Relaxed crystal structures

Y3B (I4/mmm), relaxed in r2SCAN:
{"group": "I4/mmm", "cell": {"a": 3.769, "c": 15.28}, "sites": [["Y", "2a", 0, 0, 0], ["Y", "4e", 0, 0, 0.332], ["B", "2b", 0, 0, 0.5]]}

Y3B (Pnma), relaxed in r2SCAN:
{"group": "Pnma", "cell": {"a": 6.974, "b": 9.485, "c": 6.111}, "sites": [["Y", "4c", 0.0506, 0.25, 0.8391], ["Y", "8d", 0.1672, 0.076, 0.3223], ["B", "4c", 0.8836, 0.25, 0.4328]]}

Y3B (Cmcm), relaxed in r2SCAN:
{"group": "Cmcm", "cell": {"a": 3.576, "b": 34.615, "c": 3.299}, "sites": [["Y", "4c", 0, 0.047, 0.25], ["Y", "4c", 0, 0.3675, 0.25], ["Y", "4c", 0, 0.2102, 0.25], ["B", "4c", 0, 0.4913, 0.25]]}

Y3B (R-3m), relaxed in r2SCAN:
{"group": "R-3m", "cell": {"a": 3.489, "c": 56.694}, "sites": [["Y", "6c", 0, 0, 0.0327], ["Y", "6c", 0, 0, 0.2454], ["Y", "6c", 0, 0, 0.14], ["B", "6c", 0, 0, 0.3331]]}

Y3B (Cmcm), relaxed in r2SCAN:
{"group": "Cmcm", "cell": {"a": 3.738, "b": 190.25, "c": 5.8}, "sites": [["Y", "4c", 0, 0.0043, 0.25], ["Y", "4c", 0, 0.9869, 0.25], ["Y", "4c", 0, 0.0219, 0.25], ["Y", "4c", 0, 0.9696, 0.25], ["Y", "4c", 0, 0.0396, 0.25], ["Y", "4c", 0, 0.9514, 0.25], ["Y", "4c", 0, 0.5553, 0.25], ["Y", "4c", 0, 0.4338, 0.25], ["Y", "4c", 0, 0.0717, 0.25], ["Y", "4c", 0, 0.9172, 0.25], ["Y", "4c", 0, 0.5881, 0.25], ["Y", "4c", 0, 0.4007, 0.25], ["Y", "4c", 0, 0.1045, 0.25], ["Y", "4c", 0, 0.8843, 0.25], ["Y", "4c", 0, 0.621, 0.25], ["Y", "4c", 0, 0.3678, 0.25], ["Y", "4c", 0, 0.1374, 0.25], ["Y", "4c", 0, 0.8514, 0.25], ["Y", "4c", 0, 0.6539, 0.25], ["Y", "4c", 0, 0.3349, 0.25], ["Y", "4c", 0, 0.1703, 0.25], ["Y", "4c", 0, 0.8184, 0.25], ["Y", "4c", 0, 0.6868, 0.25], ["Y", "4c", 0, 0.302, 0.25], ["Y", "4c", 0, 0.2032, 0.25], ["Y", "4c", 0, 0.7855, 0.25], ["Y", "4c", 0, 0.7197, 0.25], ["Y", "4c", 0, 0.2691, 0.25], ["Y", "4c", 0, 0.2362, 0.25], ["Y", "4c", 0, 0.7526, 0.25], ["B", "8f", 0, 0.5044, 0.5823], ["B", "8f", 0, 0.5131, 0.0836], ["B", "8f", 0, 0.5217, 0.5808], ["B", "8f", 0, 0.5306, 0.0815], ["B", "8f", 0, 0.5386, 0.5966]]}

Y3B (P-31m), relaxed in r2SCAN:
{"group": "P-31m", "cell": {"a": 6.492, "c": 45.649}, "sites": [["Y", "1a", 0, 0, 0], ["Y", "3f", 0.5, 0, 0], ["Y", "2e", 0, 0, 0.0842], ["Y", "6k", 0.5102, 0, 0.0836], ["Y", "6k", 0.3305, 0, 0.1561], ["Y", "6k", 0.6666, 0, 0.2178], ["Y", "6k", 0.3333, 0, 0.2803], ["Y", "6k", 0.6667, 0, 0.3439], ["Y", "6k", 0.3333, 0, 0.4059], ["Y", "6k", 0.6667, 0, 0.4682], ["B", "4h", "1/3", "2/3", 0.043], ["B", "12l", 0.1655, 0.333, 0.0429]]}

Y3B (P6322), relaxed in r2SCAN:
{"group": "P6_322", "cell": {"a": 6.465, "c": 6.033}, "sites": [["Y", "6g", 0.3345, 0, 0], ["B", "2c", "1/3", "2/3", 0.25]]}

Y3B (Pmma), relaxed in r2SCAN:
{"group": "Pmma", "cell": {"a": 5.808, "b": 3.587, "c": 59.692}, "sites": [["Y", "2e", 0.25, 0, 0.0358], ["Y", "2e", 0.25, 0, 0.1423], ["Y", "2e", 0.25, 0, 0.2495], ["Y", "2e", 0.25, 0, 0.3627], ["Y", "2e", 0.25, 0, 0.4236], ["Y", "2e", 0.25, 0, 0.6006], ["Y", "2e", 0.25, 0, 0.6611], ["Y", "2e", 0.25, 0, 0.7181], ["Y", "2e", 0.25, 0, 0.823], ["Y", "2e", 0.25, 0, 0.9293], ["Y", "2f", 0.25, 0.5, 0.089], ["Y", "2f", 0.25, 0.5, 0.1956], ["Y", "2f", 0.25, 0.5, 0.3048], ["Y", "2f", 0.25, 0.5, 0.4819], ["Y", "2f", 0.25, 0.5, 0.5427], ["Y", "2f", 0.25, 0.5, 0.7696], ["Y", "2f", 0.25, 0.5, 0.8761], ["Y", "2f", 0.25, 0.5, 0.9825], ["B", "4i", 0.1036, 0, 0.5102], ["B", "4j", 0.1033, 0.5, 0.3913], ["B", "4j", 0.1028, 0.5, 0.6292]]}
